Relaxed structures from a DFT study of these cases:
- perovskite SrTiO3 with 1 Hf for Ti in 4 formula units; stress-free
- perovskite SrHfO3; stress-free

They can include metastable forms, forms that only their symmetry keeps from distorting, and reference structures, such as a clean host or a free molecule. Many lattices were held, and may come from another functional. Learned potentials proposed many of the starting structures, and made any amorphous part.

A crystal, started in the perovskite structure (1 Hf, 12 O, 4 Sr and 3 Ti atoms), relaxed in PBEsol with the lattice free:
20
Lattice="3.9242 3.9194 0.0072 3.9269 -3.9221 0.0009 -0.0082 -0.0062 -7.9583" pbc="T T T"
Sr 7.756 -0.054 -7.941
Sr 3.843 -0.047 -7.94
O 1.564 0.049 -6.06
O 3.822 1.589 -6.009
O 3.943 -1.603 -5.865
Hf 5.837 1.939 -5.908
Ti 5.837 -1.986 -5.81
O 6.217 -0.072 -5.821
O 1.858 -1.834 -3.876
O 1.986 1.833 -3.944
Sr 3.858 -0.023 -3.83
Sr 7.808 -0.028 -3.823
O 5.765 0.003 -2.07
O 3.899 -2.052 -2.026
Ti 5.8 1.906 -1.93
O 3.895 2.056 -1.887
Ti 5.8 -2.011 -1.847
O 2.026 0.007 -1.842
O 5.79 -1.838 -0.003
O 5.941 1.845 -0.017

A crystal, started in the perovskite structure (1 Hf, 12 O, 4 Sr and 3 Ti atoms), relaxed in r2SCAN+rVV10 with the lattice free:
20
Lattice="3.9242 3.9238 0.002 3.9241 -3.9237 0.0001 -0.002 -0.0018 -7.9787" pbc="T T T"
Sr 3.867 -0.025 -7.973
Sr 7.786 -0.026 -7.973
O 1.552 0.048 -5.985
O 3.822 1.584 -5.974
O 3.94 -1.604 -5.928
O 6.211 -0.069 -5.919
Hf 5.84 1.948 -5.931
Ti 5.839 -1.977 -5.834
O 1.944 1.921 -3.955
O 5.826 1.994 -3.884
Sr 3.87 -0.018 -3.85
Sr 7.801 -0.018 -3.849
O 3.892 -2.071 -1.982
O 5.744 -0.001 -1.992
Ti 5.818 -1.997 -1.861
O 2.034 0.002 -1.928
Ti 5.816 1.928 -1.942
O 3.89 2.067 -1.938
O 5.827 -1.933 -0.004
O 5.876 1.926 -0.019

A crystal, started in the perovskite structure (1 Hf, 12 O, 4 Sr and 3 Ti atoms), relaxed in LDA with the lattice free:
20
Lattice="3.8807 3.8773 0.0074 3.8821 -3.8787 0.0025 -0.0099 -0.0049 -7.8994" pbc="T T T"
O 5.751 -1.869 -7.887
O 1.493 0.047 -5.971
O 3.894 -1.547 -5.862
O 3.772 1.522 -5.91
Hf 5.771 1.922 -5.865
Ti 5.771 -1.958 -5.781
O 6.181 -0.075 -5.807
O 1.914 1.844 -3.905
O 1.871 -1.86 -3.844
Sr 3.822 -0.015 -3.806
Sr 7.723 -0.018 -3.799
O 3.842 -2.082 -1.96
O 5.649 -0.011 -2.014
O 2.034 -0.007 -1.858
Ti 5.762 1.915 -1.916
O 3.838 2.063 -1.911
Ti 5.762 -1.96 -1.845
Sr 3.829 -0.02 0.004
Sr 7.695 -0.022 0.004
O 5.813 1.844 -0.013
